Relaxed structures from a DFT study of BF3 adsorbed on bare Si(100), with buckled dimers (p(2×2))

They can include metastable forms and reference structures, such as a clean host or a free molecule. Learned potentials proposed many of the starting structures, and made any amorphous part.

A slab (BF3H16Si56), relaxed in r2SCAN+rVV10 with the first 32 atoms held:
76
Lattice="10.8715 0 0 0 10.8715 0 0 0 26" pbc="T T F"
H 0.814 0.797 5.007
H 6.227 0.815 5
H 1.92 1.904 5.007
H 7.338 1.927 5
H 3.515 3.532 5.007
H 8.969 3.509 5
H 4.622 4.638 5.007
H 10.08 4.62 5
H 6.25 6.233 5.007
H 0.791 6.251 5
H 7.356 7.339 5.007
H 1.903 7.362 5
H 3.533 8.945 5
H 8.951 8.968 5.007
H 4.644 10.056 5
H 10.057 10.074 5.007
Si 0 0 5.929
Si 5.436 0 5.929
Si 2.718 2.718 5.929
Si 8.154 2.718 5.929
Si 0 5.436 5.929
Si 5.436 5.436 5.929
Si 2.718 8.154 5.929
Si 8.154 8.154 5.929
Si 4.077 1.359 7.287
Si 9.513 1.359 7.287
Si 1.359 4.077 7.287
Si 6.795 4.077 7.287
Si 4.077 6.795 7.287
Si 9.513 6.795 7.287
Si 1.359 9.513 7.287
Si 6.795 9.513 7.287
Si 8.139 0.014 8.641
Si 5.482 2.672 8.642
Si 10.825 2.763 8.64
Si 2.712 5.441 8.646
Si 8.164 5.43 8.648
Si 0.048 8.105 8.64
Si 5.394 8.2 8.642
Si 2.725 10.862 8.648
Si 1.334 1.387 9.905
Si 4.104 4.051 9.907
Si 6.774 6.823 9.912
Si 9.533 9.493 9.887
Si 6.813 1.339 10.102
Si 9.491 4.094 10.096
Si 1.383 6.769 10.096
Si 4.06 9.532 10.095
Si 2.718 2.717 11.237
Si 5.438 5.439 11.236
Si 8.166 8.165 11.23
Si 10.861 10.87 11.216
Si 5.429 0.005 11.509
Si 8.147 2.724 11.508
Si 0.009 5.42 11.499
Si 2.731 8.144 11.496
Si 9.505 6.909 12.737
Si 1.231 9.521 12.715
Si 9.66 1.371 12.759
Si 4.074 1.508 12.775
Si 1.363 3.925 12.768
Si 6.636 4.07 12.772
Si 4.222 6.788 12.766
Si 6.784 9.367 12.765
Si 2.015 0.695 13.508
Si 3.409 4.741 13.524
Si 7.444 6.129 13.499
Si 8.807 10.221 13.527
Si 10.428 8.6 14.112
Si 0.442 2.273 14.223
Si 4.987 3.158 14.236
Si 5.876 7.706 14.218
F 1.505 6.8 15.112
B 0.855 7.756 15.863
F 1.631 8.81 16.207
F 0.022 7.275 16.8

A slab (BF3H16Si56), relaxed in r2SCAN+rVV10 with the first 32 atoms held:
76
Lattice="10.8715 0 0 0 10.8715 0 0 0 26" pbc="T T F"
H 0.814 0.797 5.007
H 6.227 0.815 5
H 1.92 1.904 5.007
H 7.338 1.927 5
H 3.515 3.532 5.007
H 8.969 3.509 5
H 4.622 4.638 5.007
H 10.08 4.62 5
H 6.25 6.233 5.007
H 0.791 6.251 5
H 7.356 7.339 5.007
H 1.903 7.362 5
H 3.533 8.945 5
H 8.951 8.968 5.007
H 4.644 10.056 5
H 10.057 10.074 5.007
Si 0 0 5.929
Si 5.436 0 5.929
Si 2.718 2.718 5.929
Si 8.154 2.718 5.929
Si 0 5.436 5.929
Si 5.436 5.436 5.929
Si 2.718 8.154 5.929
Si 8.154 8.154 5.929
Si 4.077 1.359 7.287
Si 9.513 1.359 7.287
Si 1.359 4.077 7.287
Si 6.795 4.077 7.287
Si 4.077 6.795 7.287
Si 9.513 6.795 7.287
Si 1.359 9.513 7.287
Si 6.795 9.513 7.287
Si 8.144 0.006 8.648
Si 5.483 2.673 8.64
Si 10.826 2.764 8.642
Si 2.711 5.446 8.648
Si 8.168 5.423 8.642
Si 0.043 8.108 8.642
Si 5.388 8.202 8.64
Si 2.724 10.867 8.646
Si 1.332 1.385 9.907
Si 4.102 4.05 9.907
Si 6.775 6.814 9.888
Si 9.534 9.484 9.911
Si 6.816 1.342 10.096
Si 9.494 4.098 10.102
Si 1.377 6.775 10.095
Si 4.053 9.538 10.096
Si 2.719 2.719 11.237
Si 5.447 5.438 11.219
Si 8.143 8.142 11.229
Si -0.001 10.868 11.235
Si 5.427 0.015 11.499
Si 8.161 2.712 11.508
Si 0.008 5.431 11.51
Si 2.706 8.163 11.497
Si 4.203 6.786 12.72
Si 6.803 9.396 12.735
Si 9.671 1.364 12.772
Si 4.074 1.51 12.768
Si 1.362 3.925 12.775
Si 6.649 4.065 12.761
Si 9.525 6.94 12.766
Si 1.214 9.52 12.766
Si 2.028 0.695 13.523
Si 3.421 4.737 13.507
Si 7.503 6.086 13.528
Si 8.863 10.175 13.5
Si 5.881 7.707 14.113
Si 0.448 2.276 14.236
Si 4.995 3.16 14.223
Si 10.433 8.6 14.219
F 3.942 9.517 15.09
B 4.645 8.618 15.867
F 3.905 7.582 16.32
F 5.516 9.176 16.726

A slab (BF3H16Si56), relaxed in r2SCAN+rVV10 with the first 32 atoms held:
76
Lattice="10.8715 0 0 0 10.8715 0 0 0 26" pbc="T T F"
H 0.814 0.797 5.007
H 6.227 0.815 5
H 1.92 1.904 5.007
H 7.338 1.927 5
H 3.515 3.532 5.007
H 8.969 3.509 5
H 4.622 4.638 5.007
H 10.08 4.62 5
H 6.25 6.233 5.007
H 0.791 6.251 5
H 7.356 7.339 5.007
H 1.903 7.362 5
H 3.533 8.945 5
H 8.951 8.968 5.007
H 4.644 10.056 5
H 10.057 10.074 5.007
Si 0 0 5.929
Si 5.436 0 5.929
Si 2.718 2.718 5.929
Si 8.154 2.718 5.929
Si 0 5.436 5.929
Si 5.436 5.436 5.929
Si 2.718 8.154 5.929
Si 8.154 8.154 5.929
Si 4.077 1.359 7.287
Si 9.513 1.359 7.287
Si 1.359 4.077 7.287
Si 6.795 4.077 7.287
Si 4.077 6.795 7.287
Si 9.513 6.795 7.287
Si 1.359 9.513 7.287
Si 6.795 9.513 7.287
Si 8.146 0.009 8.646
Si 5.484 2.67 8.641
Si 10.824 2.766 8.641
Si 2.708 5.445 8.645
Si 8.162 5.428 8.645
Si 0.048 8.108 8.643
Si 5.389 8.201 8.642
Si 2.729 10.86 8.643
Si 1.336 1.38 9.894
Si 4.102 4.053 9.899
Si 6.77 6.82 9.902
Si 9.538 9.489 9.904
Si 6.817 1.337 10.1
Si 9.49 4.101 10.1
Si 1.381 6.774 10.101
Si 4.055 9.534 10.101
Si 0.003 0.005 11.228
Si 2.719 2.712 11.218
Si 5.434 5.435 11.228
Si 8.156 8.153 11.229
Si 8.15 2.723 11.506
Si -0.001 5.438 11.508
Si 2.72 8.152 11.51
Si 5.438 10.869 11.508
Si 1.365 3.926 12.743
Si 9.655 1.361 12.755
Si 4.084 1.513 12.758
Si 6.644 4.081 12.759
Si 4.229 6.794 12.767
Si 9.513 6.945 12.763
Si 6.791 9.357 12.764
Si 1.209 9.51 12.762
Si 2.035 0.688 13.501
Si 3.417 4.734 13.496
Si 7.456 6.135 13.5
Si 8.85 10.171 13.489
Si 0.451 2.269 14.193
Si 4.994 3.165 14.219
Si 5.88 7.708 14.228
Si 10.421 8.603 14.216
F 9.16 4.426 15.607
F 0.401 5.269 15.716
B 10.354 4.441 16.179
F 10.552 3.792 17.299

A slab (BF3H16Si56), relaxed in r2SCAN+rVV10 with the first 32 atoms held:
76
Lattice="10.8715 0 0 0 10.8715 0 0 0 26" pbc="T T F"
H 0.814 0.797 5.007
H 6.227 0.815 5
H 1.92 1.904 5.007
H 7.338 1.927 5
H 3.515 3.532 5.007
H 8.969 3.509 5
H 4.622 4.638 5.007
H 10.08 4.62 5
H 6.25 6.233 5.007
H 0.791 6.251 5
H 7.356 7.339 5.007
H 1.903 7.362 5
H 3.533 8.945 5
H 8.951 8.968 5.007
H 4.644 10.056 5
H 10.057 10.074 5.007
Si 0 0 5.929
Si 5.436 0 5.929
Si 2.718 2.718 5.929
Si 8.154 2.718 5.929
Si 0 5.436 5.929
Si 5.436 5.436 5.929
Si 2.718 8.154 5.929
Si 8.154 8.154 5.929
Si 4.077 1.359 7.287
Si 9.513 1.359 7.287
Si 1.359 4.077 7.287
Si 6.795 4.077 7.287
Si 4.077 6.795 7.287
Si 9.513 6.795 7.287
Si 1.359 9.513 7.287
Si 6.795 9.513 7.287
Si 8.143 0.011 8.643
Si 5.484 2.671 8.642
Si 10.824 2.766 8.641
Si 2.71 5.443 8.645
Si 8.163 5.428 8.646
Si 0.048 8.106 8.641
Si 5.39 8.201 8.643
Si 2.727 10.862 8.645
Si 1.334 1.383 9.899
Si 4.102 4.051 9.902
Si 6.771 6.82 9.904
Si 9.534 9.489 9.894
Si 6.816 1.337 10.101
Si 9.491 4.099 10.1
Si 1.383 6.772 10.099
Si 4.056 9.534 10.101
Si 10.866 0 11.219
Si 2.718 2.715 11.227
Si 5.435 5.437 11.229
Si 8.159 8.156 11.227
Si 5.434 0.002 11.51
Si 8.152 2.719 11.508
Si 0.005 5.433 11.506
Si 2.72 8.152 11.508
Si 1.208 9.518 12.744
Si 9.667 1.365 12.758
Si 4.077 1.51 12.766
Si 1.363 3.925 12.758
Si 6.64 4.072 12.764
Si 4.228 6.795 12.763
Si 9.515 6.937 12.755
Si 6.793 9.363 12.762
Si 2.016 0.7 13.496
Si 3.417 4.738 13.499
Si 7.454 6.131 13.489
Si 8.842 10.188 13.501
Si 0.448 2.276 14.218
Si 4.99 3.162 14.227
Si 5.886 7.703 14.216
Si 10.423 8.604 14.193
F 1.668 6.398 15.601
F 2.554 8.494 15.696
B 1.71 7.594 16.168
F 1.073 7.809 17.293

A slab (BF3H16Si56), relaxed in r2SCAN+rVV10 with the first 32 atoms held:
76
Lattice="10.8715 0 0 0 10.8715 0 0 0 26" pbc="T T F"
H 0.814 0.797 5.007
H 6.227 0.815 5
H 1.92 1.904 5.007
H 7.338 1.927 5
H 3.515 3.532 5.007
H 8.969 3.509 5
H 4.622 4.638 5.007
H 10.08 4.62 5
H 6.25 6.233 5.007
H 0.791 6.251 5
H 7.356 7.339 5.007
H 1.903 7.362 5
H 3.533 8.945 5
H 8.951 8.968 5.007
H 4.644 10.056 5
H 10.057 10.074 5.007
Si 0 0 5.929
Si 5.436 0 5.929
Si 2.718 2.718 5.929
Si 8.154 2.718 5.929
Si 0 5.436 5.929
Si 5.436 5.436 5.929
Si 2.718 8.154 5.929
Si 8.154 8.154 5.929
Si 4.077 1.359 7.287
Si 9.513 1.359 7.287
Si 1.359 4.077 7.287
Si 6.795 4.077 7.287
Si 4.077 6.795 7.287
Si 9.513 6.795 7.287
Si 1.359 9.513 7.287
Si 6.795 9.513 7.287
Si 8.145 0.01 8.646
Si 5.478 2.68 8.643
Si 10.826 2.764 8.643
Si 2.708 5.445 8.646
Si 8.172 5.418 8.641
Si 0.039 8.112 8.643
Si 5.392 8.198 8.638
Si 2.725 10.865 8.646
Si 1.334 1.384 9.907
Si 4.1 4.062 9.914
Si 6.778 6.811 9.885
Si 9.528 9.49 9.914
Si 6.819 1.348 10.092
Si 9.497 4.093 10.107
Si 1.371 6.77 10.092
Si 4.058 9.532 10.094
Si 0 0 11.237
Si 2.718 2.718 11.237
Si 5.469 5.424 11.218
Si 8.166 8.121 11.217
Si 5.431 0.015 11.49
Si 8.151 2.716 11.515
Si 0.002 5.439 11.515
Si 2.703 8.159 11.49
Si 4.173 6.742 12.709
Si 6.848 9.417 12.709
Si 9.668 1.366 12.774
Si 4.08 1.508 12.768
Si 1.353 3.922 12.774
Si 6.668 4.113 12.754
Si 9.477 6.922 12.754
Si 1.211 9.51 12.768
Si 2.021 0.697 13.501
Si 3.429 4.68 13.504
Si 8.91 10.161 13.504
Si 7.684 5.907 13.905
Si 5.97 7.62 13.951
Si 0.45 2.268 14.226
Si 5.029 3.15 14.201
Si 10.44 8.561 14.201
F 8.065 5.526 15.423
B 5.501 8.095 15.863
F 4.543 7.464 16.513
F 6.153 9.039 16.514

A slab (BF3H16Si56), relaxed in r2SCAN+rVV10 with the first 32 atoms held:
76
Lattice="10.8715 0 0 0 10.8715 0 0 0 26" pbc="T T F"
H 0.814 0.797 5.007
H 6.227 0.815 5
H 1.92 1.904 5.007
H 7.338 1.927 5
H 3.515 3.532 5.007
H 8.969 3.509 5
H 4.622 4.638 5.007
H 10.08 4.62 5
H 6.25 6.233 5.007
H 0.791 6.251 5
H 7.356 7.339 5.007
H 1.903 7.362 5
H 3.533 8.945 5
H 8.951 8.968 5.007
H 4.644 10.056 5
H 10.057 10.074 5.007
Si 0 0 5.929
Si 5.436 0 5.929
Si 2.718 2.718 5.929
Si 8.154 2.718 5.929
Si 0 5.436 5.929
Si 5.436 5.436 5.929
Si 2.718 8.154 5.929
Si 8.154 8.154 5.929
Si 4.077 1.359 7.287
Si 9.513 1.359 7.287
Si 1.359 4.077 7.287
Si 6.795 4.077 7.287
Si 4.077 6.795 7.287
Si 9.513 6.795 7.287
Si 1.359 9.513 7.287
Si 6.795 9.513 7.287
Si 8.143 0.011 8.645
Si 5.476 2.683 8.645
Si 10.828 2.762 8.642
Si 2.706 5.447 8.646
Si 8.174 5.416 8.64
Si 0.035 8.114 8.646
Si 5.393 8.197 8.637
Si 2.725 10.864 8.647
Si 1.334 1.384 9.909
Si 4.097 4.066 9.916
Si 6.78 6.809 9.883
Si 9.524 9.493 9.917
Si 6.82 1.349 10.091
Si 9.5 4.09 10.105
Si 1.368 6.771 10.093
Si 4.06 9.53 10.092
Si 2.72 2.717 11.24
Si 5.477 5.42 11.218
Si 8.166 8.116 11.219
Si 0.001 10.87 11.242
Si 5.434 0.013 11.486
Si 8.157 2.712 11.513
Si 0.002 5.435 11.517
Si 2.707 8.156 11.487
Si 6.682 4.113 12.746
Si 4.177 6.742 12.71
Si 6.852 9.421 12.711
Si 9.673 1.368 12.781
Si 4.082 1.502 12.766
Si 1.353 3.919 12.777
Si 9.47 6.914 12.752
Si 1.216 9.505 12.767
Si 2.026 0.69 13.503
Si 3.434 4.673 13.489
Si 8.921 10.16 13.496
Si 7.697 5.878 13.934
Si 6.011 7.587 13.937
Si 0.458 2.264 14.232
Si 5.038 3.15 14.186
Si 10.441 8.553 14.193
F 5.584 8.006 15.429
B 8.223 5.416 15.839
F 8.563 4.184 16.169
F 8.272 6.329 16.788
